Relaxed crystal structures

NaTiF4 (Pbcn), relaxed in r2SCAN:
{"group": "Pbcn", "cell": {"a": 4.957, "b": 5.792, "c": 10.981}, "sites": [["Na", "4a", 0, 0, 0], ["Ti", "4c", 0, 0.3338, 0.25], ["F", "8d", 0.2446, 0.0758, 0.1854], ["F", "8d", 0.8213, 0.3102, 0.0989]]}

Na3TiF6 (P21/c), relaxed in r2SCAN:
{"group": "P2_1/n", "cell": {"a": 5.518, "b": 5.709, "c": 7.982, "beta": 91.3}, "sites": [["Ti", "2a", 0, 0, 0], ["Na", "2d", 0, 0, 0.5], ["Na", "4e", 0.5153, 0.9392, 0.2421], ["F", "4e", 0.1249, 0.0628, 0.2332], ["F", "4e", 0.7045, 0.1773, 0.0575], ["F", "4e", 0.1672, 0.2794, 0.9257]]}

Na2TiF6 (P-31m), relaxed in r2SCAN:
{"group": "P-31m", "cell": {"a": 5.353, "c": 4.62}, "sites": [["Ti", "1a", 0, 0, 0], ["Na", "2d", "1/3", "2/3", 0.5], ["F", "6k", 0.2878, 0, 0.2323]]}

NaMnTiF6 (P-31c), relaxed in r2SCAN:
{"group": "P-31c", "cell": {"a": 5.468, "c": 9.314}, "sites": [["Na", "2b", 0, 0, 0], ["Mn", "2c", "1/3", "2/3", 0.25], ["Ti", "2d", "2/3", "1/3", 0.25], ["F", "12i", 0.3662, 0.0189, 0.1378]]}

NaScTiF6 (P-31c), relaxed in r2SCAN:
{"group": "P-31c", "cell": {"a": 5.44, "c": 9.563}, "sites": [["Na", "2b", 0, 0, 0], ["Ti", "2c", "1/3", "2/3", 0.25], ["Sc", "2d", "2/3", "1/3", 0.25], ["F", "12i", 0.3549, 0.0111, 0.1369]]}

NaAgTiF6 (P-31c), relaxed in r2SCAN:
{"group": "P-31c", "cell": {"a": 5.757, "c": 8.789}, "sites": [["Na", "2b", 0, 0, 0], ["Ag", "2c", "1/3", "2/3", 0.25], ["Ti", "2d", "2/3", "1/3", 0.25], ["F", "12i", 0.3894, 0.0752, 0.1284]]}

Na2TiF6 (P-31c), relaxed in r2SCAN:
{"group": "P-31c", "cell": {"a": 5.512, "c": 9.2}, "sites": [["Na", "2b", 0, 0, 0], ["Na", "2c", "1/3", "2/3", 0.25], ["Ti", "2d", "2/3", "1/3", 0.25], ["F", "12i", 0.3832, 0.0537, 0.1357]]}

NaCaTiF6 (P-31c), relaxed in r2SCAN:
{"group": "P-31c", "cell": {"a": 5.71, "c": 8.924}, "sites": [["Na", "2b", 0, 0, 0], ["Ca", "2c", "1/3", "2/3", 0.25], ["Ti", "2d", "2/3", "1/3", 0.25], ["F", "12i", 0.3717, 0.0364, 0.1343]]}

NaTiF4 (Cmmm), relaxed in r2SCAN:
{"group": "Cmmm", "cell": {"a": 6.877, "b": 7.067, "c": 3.242}, "sites": [["Ti", "2a", 0, 0, 0], ["Na", "2c", 0.5, 0, 0.5], ["F", "4g", 0.2738, 0, 0], ["F", "4j", 0, 0.1768, 0.5]]}

NaMnTiF6 (P312), relaxed in r2SCAN:
{"group": "P312", "cell": {"a": 5.461, "c": 4.682}, "sites": [["Na", "1a", 0, 0, 0], ["Mn", "1d", "1/3", "2/3", 0.5], ["Ti", "1f", "2/3", "1/3", 0.5], ["F", "6l", 0.366, 0.0184, 0.276]]}

NaMnTiF6 (P312), relaxed in PBEsol:
{"group": "P312", "cell": {"a": 5.457, "c": 4.765}, "sites": [["Na", "1a", 0, 0, 0], ["Mn", "1d", "1/3", "2/3", 0.5], ["Ti", "1f", "2/3", "1/3", 0.5], ["F", "6l", 0.3673, 0.0184, 0.2818]]}

NaMnTiF6 (P321), relaxed in r2SCAN:
{"group": "P321", "cell": {"a": 9.083, "c": 4.88}, "sites": [["Mn", "3e", 0.3654, 0, 0], ["Na", "3f", 0.703, 0, 0.5], ["Ti", "1a", 0, 0, 0], ["Ti", "2d", "1/3", "2/3", 0.5016], ["F", "6g", 0.0862, 0.2128, 0.7884], ["F", "6g", 0.1274, 0.5742, 0.7355], ["F", "6g", 0.2142, 0.463, 0.2673]]}

NaMnTiF6 (P42nm), relaxed in r2SCAN:
{"group": "P4_2nm", "cell": {"a": 4.862, "c": 9.871}, "sites": [["Na", "2a", 0, 0, 0], ["Mn", "2a", 0, 0, 0.3339], ["Ti", "2a", 0, 0, 0.6666], ["F", "4c", 0.3178, 0.3178, 0.0088], ["F", "4c", 0.3011, 0.3011, 0.3168], ["F", "4c", 0.2812, 0.2812, 0.6763]]}
